Relaxed crystal structures

Cs2MgSe2 (Ibam), relaxed in r2SCAN+rVV10:
{"group": "Ibam", "cell": {"a": 7.577, "b": 14.327, "c": 6.742}, "sites": [["Cs", "8j", 0.1575, 0.3505, 0], ["Mg", "4a", 0, 0, 0.25], ["Se", "8j", 0.1822, 0.0981, 0]]}

Mg2SeS (P-6m2), relaxed in r2SCAN+rVV10:
{"group": "P-6m2", "cell": {"a": 3.734, "c": 6.273}, "sites": [["Mg", "2g", 0, 0, 0.243], ["S", "1c", "1/3", "2/3", 0], ["Se", "1f", "2/3", "1/3", 0.5]]}

Mg11GeSe8S4 (R-3m), relaxed in r2SCAN:
{"group": "R-3m", "cell": {"a": 7.611, "c": 28.386}, "sites": [["Ge", "3b", 0, 0, 0.5], ["Mg", "9d", 0.5, 0, 0.5], ["Mg", "6c", 0, 0, 0.3859], ["Mg", "18h", 0.4996, 0.5004, 0.385], ["Se", "6c", 0, 0, 0.2237], ["Se", "18h", 0.5026, 0.4974, 0.2249], ["S", "3a", 0, 0, 0], ["S", "9e", 0.5, 0, 0]]}

Mg2SeS (P-6m2), relaxed in r2SCAN+rVV10:
{"group": "P-6m2", "cell": {"a": 3.734, "c": 18.821}, "sites": [["Mg", "2g", 0, 0, 0.0808], ["Mg", "2g", 0, 0, 0.2427], ["Mg", "2g", 0, 0, 0.4142], ["S", "1c", "1/3", "2/3", 0], ["S", "2i", "2/3", "1/3", 0.1617], ["Se", "2h", "1/3", "2/3", 0.3284], ["Se", "1f", "2/3", "1/3", 0.5]]}

Mg4TeSe3 (P-6m2), relaxed in r2SCAN:
{"group": "P-6m2", "cell": {"a": 3.937, "c": 13.103}, "sites": [["Mg", "2g", 0, 0, 0.1354], ["Mg", "2g", 0, 0, 0.3786], ["Te", "1c", "1/3", "2/3", 0], ["Se", "2i", "2/3", "1/3", 0.2572], ["Se", "1d", "1/3", "2/3", 0.5]]}

Ba2MgSe3 (Pnma), relaxed in r2SCAN+rVV10:
{"group": "Pnma", "cell": {"a": 9.2, "b": 4.478, "c": 17.823}, "sites": [["Ba", "4c", 0.4197, 0.25, 0.7136], ["Ba", "4c", 0.2637, 0.25, 0.4562], ["Mg", "4c", 0.3752, 0.25, 0.1319], ["Se", "4c", 0.3181, 0.25, 0.2728], ["Se", "4c", 0.1239, 0.25, 0.0722], ["Se", "4c", -0.0065, 0.25, 0.5982]]}
